Relaxed surfaces of MgTi2N3 (C2/m)

Miller indices refer to the conventional cell with roughly a = 5.2 Å, b = 9.0 Å, c = 5.2 Å, beta = 109.5°. A slab's termination, or an adsorbate's site, needn't be the most stable one. Unless it was free, the lattice is the bulk crystal's, which may come from another functional.

A (131) slab (10 Mg, 30 N and 20 Ti atoms), relaxed in r2SCAN:
60
Lattice="6.723 0 0 2.7148 8.0571 0 0 0 23.2776" pbc="T T F"
N 5.65 0.363 7.347
N 4.368 2.937 7.333
Mg 5.039 5.021 7.33
Mg 3.71 7.712 7.329
N 1.673 1.737 7.409
N 7.121 4.334 7.404
N 2.946 5.655 7.388
N 5.824 7.084 7.398
Ti 3.741 1.007 7.529
Ti 6.386 2.348 7.542
Ti 2.348 3.698 7.543
Ti 7.755 6.369 7.525
N 7.747 6.354 9.449
Mg 5.726 0.318 9.535
N 3.669 0.985 9.493
N 6.426 2.358 9.482
Mg 4.371 3.032 9.528
N 2.334 3.696 9.451
N 5.059 5.06 9.524
Ti 5.7 7.023 9.52
N 3.758 7.709 9.536
Ti 1.682 1.593 9.555
Ti 7.007 4.384 9.585
Ti 3.127 5.743 9.578
Ti 3.716 1.013 11.639
N 1.695 1.663 11.608
Ti 6.426 2.362 11.606
Mg 2.381 3.693 11.63
N 7.071 4.366 11.646
Ti 5.074 5.042 11.639
N 3.076 5.718 11.632
Mg 7.766 6.39 11.647
N 5.726 7.079 11.599
N 5.737 0.363 11.669
N 4.421 3.004 11.679
Ti 3.722 7.721 11.671
Ti 5.75 0.433 13.722
Mg 1.707 1.708 13.743
N 6.389 2.374 13.741
Ti 7.02 4.34 13.7
Ti 3.14 5.699 13.693
Mg 5.777 7.051 13.75
N 3.763 1.041 13.785
Ti 4.448 3.06 13.757
N 2.401 3.73 13.828
N 5.089 5.023 13.753
N 7.814 6.387 13.827
N 3.722 7.726 13.796
Ti 3.692 1.019 15.748
Ti 7.799 6.385 15.735
Ti 3.761 7.735 15.735
Ti 2.393 3.714 15.753
N 5.76 0.289 15.869
N 1.783 1.663 15.931
Mg 6.438 2.371 15.948
N 4.324 2.999 15.88
N 7.201 4.428 15.889
Mg 5.109 5.063 15.947
N 3.027 5.749 15.873
N 5.779 7.147 15.944

A (10-1) slab (10 Mg, 30 N and 20 Ti atoms), relaxed in r2SCAN:
60
Lattice="6.0188 0 0 0 8.9919 0 0 0 23.2745" pbc="T T F"
Mg 0.012 1.499 7.333
N 1.549 3.059 7.33
N 1.549 5.933 7.33
Mg 0.012 7.492 7.333
N 1.602 0 7.404
N 4.413 0 7.372
N 4.49 3.042 7.408
N 4.49 5.95 7.408
Ti 3.011 1.479 7.518
Ti 0.035 4.496 7.525
Ti 3.005 4.496 7.547
Ti 3.011 7.513 7.518
N 3.026 1.481 9.448
N 3.026 7.511 9.448
Ti 1.42 0 9.548
N 6.002 1.477 9.522
Ti 4.556 2.945 9.544
Mg 1.505 2.984 9.527
N 3.063 4.496 9.497
N 5.984 4.496 9.478
Mg 1.505 6.008 9.527
Ti 4.556 6.047 9.544
N 6.002 7.515 9.522
Ti 4.554 0 9.568
N 1.452 0 11.642
N 4.527 0 11.633
Mg 2.989 1.498 11.637
Ti 5.999 1.518 11.637
N 4.499 3.023 11.609
Ti 2.989 4.496 11.637
Ti 5.999 4.496 11.637
N 4.499 5.968 11.609
Mg 2.989 7.494 11.637
Ti 5.999 7.474 11.637
N 1.48 3.023 11.666
N 1.48 5.968 11.666
Ti 1.425 0 13.706
Ti 4.559 0 13.727
Ti 1.423 2.945 13.73
Mg 4.474 2.984 13.748
Ti 1.423 6.047 13.73
Mg 4.474 6.008 13.748
N 2.953 1.481 13.827
N 5.995 1.477 13.752
N 2.916 4.496 13.778
N 6.013 4.496 13.797
N 2.953 7.511 13.827
N 5.995 7.515 13.752
Ti 2.974 4.496 15.728
Ti 5.944 4.496 15.749
Ti 2.968 1.479 15.756
Ti 2.968 7.513 15.756
N 1.566 0 15.903
N 4.377 0 15.87
Mg 5.967 1.499 15.942
N 1.489 3.042 15.867
N 4.43 3.059 15.945
N 1.489 5.95 15.867
N 4.43 5.933 15.945
Mg 5.967 7.492 15.942
